Relaxed structures from a DFT study of the reaction SiCl2(g) → SiCl2* (addition to dangling bonds; the Si atom bridges the two sites) at neighbouring atoms of two dimers in one row (bare Si and bare Si) on clean Si(001)-2×1

They can include metastable forms and reference structures, such as a clean host or a free molecule. Learned potentials proposed many of the starting structures, and made any amorphous part.

A slab (Cl2H34Si113), relaxed in r2SCAN+rVV10 with the first 64 atoms held:
149
Lattice="15.3748 0 0 0 15.3748 0 0 0 27.5" pbc="T T F"
H 1.922 0.789 6
H 5.766 0.789 6
H 9.609 0.789 6
H 13.453 0.789 6
H 1.922 3.055 6
H 5.766 3.055 6
H 9.609 3.055 6
H 13.453 3.055 6
H 1.922 4.633 6
H 5.766 4.633 6
H 9.609 4.633 6
H 13.453 4.633 6
H 1.922 6.899 6
H 5.766 6.899 6
H 9.609 6.899 6
H 13.453 6.899 6
H 1.922 8.476 6
H 5.766 8.476 6
H 9.609 8.476 6
H 13.453 8.476 6
H 1.922 10.742 6
H 5.766 10.742 6
H 9.609 10.742 6
H 13.453 10.742 6
H 1.922 12.32 6
H 5.766 12.32 6
H 9.609 12.32 6
H 13.453 12.32 6
H 1.922 14.586 6
H 5.766 14.586 6
H 9.609 14.586 6
H 13.453 14.586 6
Si 1.922 1.922 6.968
Si 5.766 1.922 6.968
Si 9.609 1.922 6.968
Si 13.453 1.922 6.968
Si 1.922 5.766 6.968
Si 5.766 5.766 6.968
Si 9.609 5.766 6.968
Si 13.453 5.766 6.968
Si 1.922 9.609 6.968
Si 5.766 9.609 6.968
Si 9.609 9.609 6.968
Si 13.453 9.609 6.968
Si 1.922 13.453 6.968
Si 5.766 13.453 6.968
Si 9.609 13.453 6.968
Si 13.453 13.453 6.968
Si 0 1.922 8.327
Si 3.844 1.922 8.327
Si 7.687 1.922 8.327
Si 11.531 1.922 8.327
Si 0 5.766 8.327
Si 3.844 5.766 8.327
Si 7.687 5.766 8.327
Si 11.531 5.766 8.327
Si 0 9.609 8.327
Si 3.844 9.609 8.327
Si 7.687 9.609 8.327
Si 11.531 9.609 8.327
Si 0 13.453 8.327
Si 3.844 13.453 8.327
Si 7.687 13.453 8.327
Si 11.531 13.453 8.327
Si 15.308 0.001 9.682
Si 3.906 3.846 9.687
Si 7.67 3.846 9.694
Si 15.347 3.844 9.691
Si 11.569 3.851 9.704
Si 3.859 7.681 9.677
Si 7.635 7.686 9.677
Si 11.572 7.674 9.666
Si 15.323 7.683 9.676
Si 3.898 11.539 9.672
Si 7.665 11.534 9.675
Si 11.605 11.542 9.667
Si 15.363 11.535 9.681
Si 3.867 15.372 9.694
Si 7.629 15.37 9.696
Si 11.527 15.368 9.701
Si 1.889 0.004 10.938
Si 1.947 3.845 10.941
Si 1.897 7.688 10.94
Si 9.61 7.656 10.905
Si 1.953 11.537 10.941
Si 9.647 11.556 10.904
Si 9.613 3.863 10.995
Si 9.565 15.346 10.995
Si 13.417 0.006 11.14
Si 5.737 7.675 11.12
Si 13.443 7.673 11.128
Si 13.486 11.538 11.129
Si 5.778 11.55 11.119
Si 5.795 3.847 11.154
Si 13.466 3.847 11.155
Si 5.747 15.364 11.165
Si 9.71 9.607 12.126
Si 1.921 1.924 12.268
Si 9.594 1.916 12.296
Si 1.916 5.767 12.268
Si 9.597 5.802 12.328
Si 1.941 9.612 12.264
Si 9.546 13.405 12.328
Si 1.913 13.46 12.268
Si 5.742 9.613 12.476
Si 13.495 9.604 12.509
Si 13.452 13.458 12.541
Si 5.761 1.922 12.563
Si 13.443 1.92 12.564
Si 5.758 5.778 12.566
Si 13.438 5.769 12.568
Si 5.773 13.435 12.587
Si 7.864 9.613 13.489
Si 11.456 9.602 13.696
Si 0.106 1.818 13.804
Si 7.78 1.817 13.83
Si 3.732 2.032 13.811
Si 11.412 2.018 13.829
Si 3.727 5.661 13.806
Si 11.399 5.728 13.826
Si 0.103 5.88 13.806
Si 0.123 9.498 13.787
Si 3.755 9.722 13.801
Si 3.727 13.349 13.803
Si 11.417 13.395 13.788
Si 0.098 13.573 13.804
Si 7.757 5.871 13.884
Si 7.777 13.438 13.915
Si 2.851 0.002 14.545
Si 0.989 3.85 14.538
Si 2.861 7.698 14.538
Si 0.98 11.537 14.517
Si 10.484 0.008 14.569
Si 8.686 3.839 14.589
Si 10.859 7.724 14.962
Si 8.465 7.89 14.973
Si 8.391 11.349 14.979
Si 10.79 11.455 14.974
Si 10.903 3.867 15.228
Si 3.194 11.534 15.248
Si 0.625 0.007 15.268
Si 3.212 3.848 15.27
Si 0.635 7.696 15.265
Si 8.275 15.35 15.256
H 11.376 7.799 16.36
H 11.346 11.43 16.358
Si 7.839 9.593 16.543
Cl 5.8 9.507 16.886
Cl 8.777 9.611 18.378

A slab (Cl2H32Si113), relaxed in r2SCAN+rVV10 with the first 64 atoms held:
147
Lattice="15.3748 0 0 0 15.3748 0 0 0 27.5" pbc="T T F"
H 1.922 0.789 6
H 5.766 0.789 6
H 9.609 0.789 6
H 13.453 0.789 6
H 1.922 3.055 6
H 5.766 3.055 6
H 9.609 3.055 6
H 13.453 3.055 6
H 1.922 4.633 6
H 5.766 4.633 6
H 9.609 4.633 6
H 13.453 4.633 6
H 1.922 6.899 6
H 5.766 6.899 6
H 9.609 6.899 6
H 13.453 6.899 6
H 1.922 8.476 6
H 5.766 8.476 6
H 9.609 8.476 6
H 13.453 8.476 6
H 1.922 10.742 6
H 5.766 10.742 6
H 9.609 10.742 6
H 13.453 10.742 6
H 1.922 12.32 6
H 5.766 12.32 6
H 9.609 12.32 6
H 13.453 12.32 6
H 1.922 14.586 6
H 5.766 14.586 6
H 9.609 14.586 6
H 13.453 14.586 6
Si 1.922 1.922 6.968
Si 5.766 1.922 6.968
Si 9.609 1.922 6.968
Si 13.453 1.922 6.968
Si 1.922 5.766 6.968
Si 5.766 5.766 6.968
Si 9.609 5.766 6.968
Si 13.453 5.766 6.968
Si 1.922 9.609 6.968
Si 5.766 9.609 6.968
Si 9.609 9.609 6.968
Si 13.453 9.609 6.968
Si 1.922 13.453 6.968
Si 5.766 13.453 6.968
Si 9.609 13.453 6.968
Si 13.453 13.453 6.968
Si 0 1.922 8.327
Si 3.844 1.922 8.327
Si 7.687 1.922 8.327
Si 11.531 1.922 8.327
Si 0 5.766 8.327
Si 3.844 5.766 8.327
Si 7.687 5.766 8.327
Si 11.531 5.766 8.327
Si 0 9.609 8.327
Si 3.844 9.609 8.327
Si 7.687 9.609 8.327
Si 11.531 9.609 8.327
Si 0 13.453 8.327
Si 3.844 13.453 8.327
Si 7.687 13.453 8.327
Si 11.531 13.453 8.327
Si 15.309 0.001 9.679
Si 3.905 3.845 9.688
Si 7.666 3.847 9.693
Si 15.348 3.844 9.689
Si 11.566 3.851 9.705
Si 3.859 7.68 9.676
Si 7.638 7.686 9.681
Si 11.571 7.674 9.667
Si 15.324 7.683 9.675
Si 3.899 11.54 9.67
Si 7.669 11.535 9.679
Si 11.603 11.542 9.669
Si 15.365 11.534 9.68
Si 3.867 15.372 9.694
Si 7.626 15.37 9.694
Si 11.526 15.367 9.7
Si 1.888 0.004 10.937
Si 1.946 3.845 10.941
Si 1.898 7.688 10.939
Si 9.614 7.661 10.915
Si 1.955 11.536 10.94
Si 9.65 11.563 10.917
Si 9.608 3.866 10.994
Si 9.561 15.348 10.991
Si 13.419 0.006 11.133
Si 5.736 7.673 11.119
Si 13.444 7.671 11.125
Si 13.488 11.536 11.126
Si 5.777 11.553 11.118
Si 5.793 3.845 11.154
Si 13.467 3.845 11.151
Si 5.746 15.363 11.166
Si 9.706 9.612 12.143
Si 1.914 1.923 12.268
Si 9.585 1.918 12.288
Si 1.917 5.768 12.268
Si 9.594 5.806 12.336
Si 1.943 9.612 12.263
Si 9.544 13.413 12.342
Si 1.914 13.459 12.265
Si 5.734 9.614 12.469
Si 13.507 9.602 12.503
Si 13.464 13.458 12.533
Si 5.76 1.92 12.565
Si 13.444 1.917 12.556
Si 5.757 5.774 12.566
Si 13.446 5.766 12.561
Si 5.773 13.437 12.591
Si 7.846 9.615 13.488
Si 11.482 9.596 13.704
Si 0.1 1.815 13.806
Si 7.78 1.809 13.833
Si 3.726 2.031 13.808
Si 11.409 2.006 13.807
Si 3.727 5.659 13.806
Si 11.413 5.703 13.819
Si 0.105 5.879 13.806
Si 0.128 9.495 13.788
Si 3.754 9.722 13.802
Si 3.724 13.349 13.803
Si 11.44 13.401 13.79
Si 0.102 13.572 13.803
Si 7.754 5.867 13.887
Si 7.775 13.443 13.925
Si 2.843 0.002 14.543
Si 0.986 3.846 14.537
Si 2.863 7.696 14.538
Si 0.979 11.535 14.517
Si 8.684 3.832 14.584
Si 10.49 15.373 14.563
Si 10.838 7.705 14.892
Si 10.772 11.462 14.912
Si 8.461 7.889 14.966
Si 8.383 11.351 14.975
Si 10.905 3.846 15.215
Si 3.192 11.534 15.248
Si 0.617 0.005 15.271
Si 3.208 3.845 15.267
Si 0.637 7.693 15.266
Si 8.283 15.35 15.273
Si 7.857 9.592 16.545
Cl 5.817 9.507 16.89
Cl 8.799 9.606 18.377
